Relaxed surfaces of CuHgTeBr (Pmma)

Miller indices refer to the conventional cell with roughly a = 10.5 Å, b = 4.5 Å, c = 9.7 Å. A slab's termination, or an adsorbate's site, needn't be the most stable one. Unless it was free, the lattice is the bulk crystal's, which may come from another functional.

A (001) slab (8 Br, 8 Cu, 8 Hg and 8 Te atoms), relaxed in r2SCAN+rVV10:
32
Lattice="4.5237 0 0 0 10.3896 0 0 0 33.4688" pbc="T T F"
Br 0 2.597 7.065
Cu 0 1.29 9.05
Cu 0 3.905 9.05
Te 2.262 0.087 9.214
Te 2.262 5.108 9.214
Hg 2.262 7.792 9.429
Br 0 2.597 11.353
Hg 2.262 0.17 11.881
Hg 2.262 5.024 11.881
Br 0 7.792 12.331
Te 2.262 5.27 14.533
Cu 0 6.453 14.477
Cu 0 9.131 14.477
Te 2.262 10.315 14.533
Hg 2.262 2.597 14.839
Br 0 7.792 16.565
Br 0 2.597 16.903
Hg 2.262 7.792 18.63
Te 2.262 0.075 18.936
Te 2.262 5.12 18.936
Cu 0 1.258 18.992
Cu 0 3.937 18.992
Br 0 2.597 21.138
Hg 2.262 5.365 21.588
Hg 2.262 10.219 21.588
Br 0 7.792 22.116
Hg 2.262 2.597 24.04
Te 2.262 5.282 24.255
Te 2.262 10.303 24.255
Cu 0 6.484 24.419
Cu 0 9.1 24.419
Br 0 7.792 26.404

A (011) slab (12 Br, 12 Cu, 12 Hg and 12 Te atoms), relaxed in r2SCAN+rVV10:
48
Lattice="10.3896 0 0 0 10.7133 0 0 0 26.1343" pbc="T T F"
Br 2.597 9.797 7.005
Te 5.269 3.161 7.678
Te 10.316 3.161 7.678
Hg 2.597 3.195 7.945
Cu 1.374 8.363 8.499
Cu 3.821 8.363 8.499
Br 2.597 6.269 8.584
Br 7.792 6.122 8.822
Hg 5.307 0.876 9.016
Hg 10.278 0.876 9.016
Cu 6.412 4.252 9.666
Cu 9.172 4.252 9.666
Hg 7.792 8.711 10.223
Te 0.026 9.264 10.31
Te 5.169 9.264 10.31
Br 7.792 2.357 10.78
Br 2.597 1.4 11.261
Hg 2.597 5.421 11.679
Te 5.282 5.2 11.762
Te 10.302 5.2 11.762
Cu 1.249 10.268 12.345
Cu 3.946 10.268 12.345
Br 2.597 8.295 12.937
Hg 0 2.865 13.067
Hg 5.195 2.865 13.067
Br 7.792 8.148 13.197
Cu 6.443 6.175 13.79
Cu 9.141 6.175 13.79
Te 0.088 0.531 14.372
Te 5.107 0.531 14.372
Hg 7.792 0.31 14.455
Br 7.792 4.331 14.874
Br 2.597 3.374 15.355
Te 5.221 7.18 15.824
Te 10.364 7.18 15.824
Hg 2.597 7.733 15.911
Cu 1.218 1.478 16.468
Cu 3.977 1.478 16.468
Hg 0.112 4.855 17.118
Hg 5.083 4.855 17.118
Br 2.597 10.322 17.313
Cu 6.568 8.081 17.635
Cu 9.016 8.081 17.635
Br 7.792 10.175 17.55
Hg 7.792 2.535 18.19
Te 0.074 2.57 18.456
Te 5.121 2.57 18.456
Br 7.792 6.647 19.129

A (012) slab (16 Br, 16 Cu, 16 Hg and 16 Te atoms), relaxed in r2SCAN+rVV10:
64
Lattice="10.3896 0 0 0 13.2728 0 0 0 28.092" pbc="T T F"
Te 5.261 9.462 7.232
Te 10.323 9.462 7.232
Hg 2.597 9.468 7.484
Br 7.792 12.639 7.628
Br 2.597 5.453 7.792
Cu 6.422 11.073 8.813
Cu 9.162 11.073 8.813
Hg 5.304 7.671 9.187
Hg 10.28 7.671 9.187
Cu 1.375 4.426 9.604
Cu 3.819 4.426 9.604
Br 2.597 2.418 10.184
Br 7.792 2.405 10.493
Br 7.792 9.48 10.457
Te 5.286 12.502 10.618
Te 10.299 12.502 10.618
Hg 2.597 12.55 10.779
Hg 7.792 5.283 11.149
Te 0.034 5.81 11.091
Te 5.161 5.81 11.091
Br 2.597 8.839 11.198
Cu 6.488 0.991 12.005
Cu 9.097 0.991 12.005
Hg 5.357 10.684 12.567
Hg 10.228 10.684 12.567
Cu 1.217 7.405 12.726
Cu 3.978 7.405 12.726
Hg 2.597 2.725 13.362
Te 5.27 2.559 13.607
Te 10.314 2.559 13.607
Br 7.792 12.77 13.68
Br 2.597 5.754 13.933
Br 7.792 5.642 14.159
Br 2.597 11.899 14.412
Te 0.075 8.837 14.485
Te 5.12 8.837 14.485
Hg 7.792 8.671 14.73
Cu 6.412 3.992 15.366
Cu 9.173 3.992 15.366
Hg 0.162 0.713 15.525
Hg 5.033 0.713 15.525
Cu 1.293 10.406 16.087
Cu 3.902 10.406 16.087
Br 7.792 2.558 16.894
Hg 2.597 6.113 16.943
Te 5.228 5.587 17.001
Te 10.356 5.587 17.001
Hg 7.792 12.12 17.313
Te 0.091 12.167 17.474
Te 5.104 12.167 17.474
Br 2.597 1.916 17.635
Br 2.597 8.991 17.599
Br 7.792 8.979 17.908
Cu 6.57 6.97 18.488
Cu 9.014 6.97 18.488
Hg 0.109 3.726 18.905
Hg 5.086 3.726 18.905
Cu 1.227 0.323 19.279
Cu 3.968 0.323 19.279
Br 7.792 5.943 20.3
Br 2.597 12.03 20.464
Hg 7.792 1.928 20.608
Te 0.066 1.934 20.86
Te 5.128 1.934 20.86

A (010) slab (12 Br, 12 Cu, 12 Hg and 12 Te atoms), relaxed in r2SCAN+rVV10 with the first 16 atoms held:
48
Lattice="9.7113 0 0 0 10.3896 0 0 0 25.5694" pbc="T T F"
Cu 2.669 1.266 11.654
Br 0.506 2.597 11.654
Br 4.749 2.597 11.654
Cu 2.669 3.929 11.654
Cu 7.042 6.461 11.654
Br 4.963 7.792 11.654
Br 9.205 7.792 11.654
Cu 7.042 9.124 11.654
Hg 0 0 13.916
Te 2.662 0.085 13.916
Hg 6.849 2.597 13.916
Te 2.662 5.11 13.916
Hg 0 5.195 13.916
Te 7.049 5.28 13.916
Hg 2.862 7.792 13.916
Te 7.049 10.305 13.916
Br 5.036 2.597 6.655
Br 4.676 7.792 6.655
Br 1.101 2.597 6.826
Br 8.61 7.792 6.826
Cu 3.138 1.382 7.429
Cu 3.138 3.813 7.429
Cu 6.573 6.577 7.429
Cu 6.573 9.008 7.429
Hg 0 0 9.232
Hg 0 5.195 9.232
Hg 6.711 2.597 9.281
Hg 3.001 7.792 9.281
Te 2.675 0.055 9.415
Te 2.675 5.14 9.415
Te 7.036 5.25 9.415
Te 7.036 10.334 9.415
Br 4.68 2.597 16.144
Br 5.032 7.792 16.144
Cu 2.637 1.175 16.223
Br 0.486 2.597 16.203
Cu 2.637 4.02 16.223
Cu 7.075 6.37 16.223
Br 9.225 7.792 16.203
Cu 7.075 9.215 16.223
Hg 6.978 2.597 18.142
Hg 2.733 7.792 18.142
Hg 0 0 18.427
Hg 0 5.195 18.427
Te 2.654 0.058 18.493
Te 2.654 5.137 18.493
Te 7.057 5.253 18.493
Te 7.057 10.332 18.493
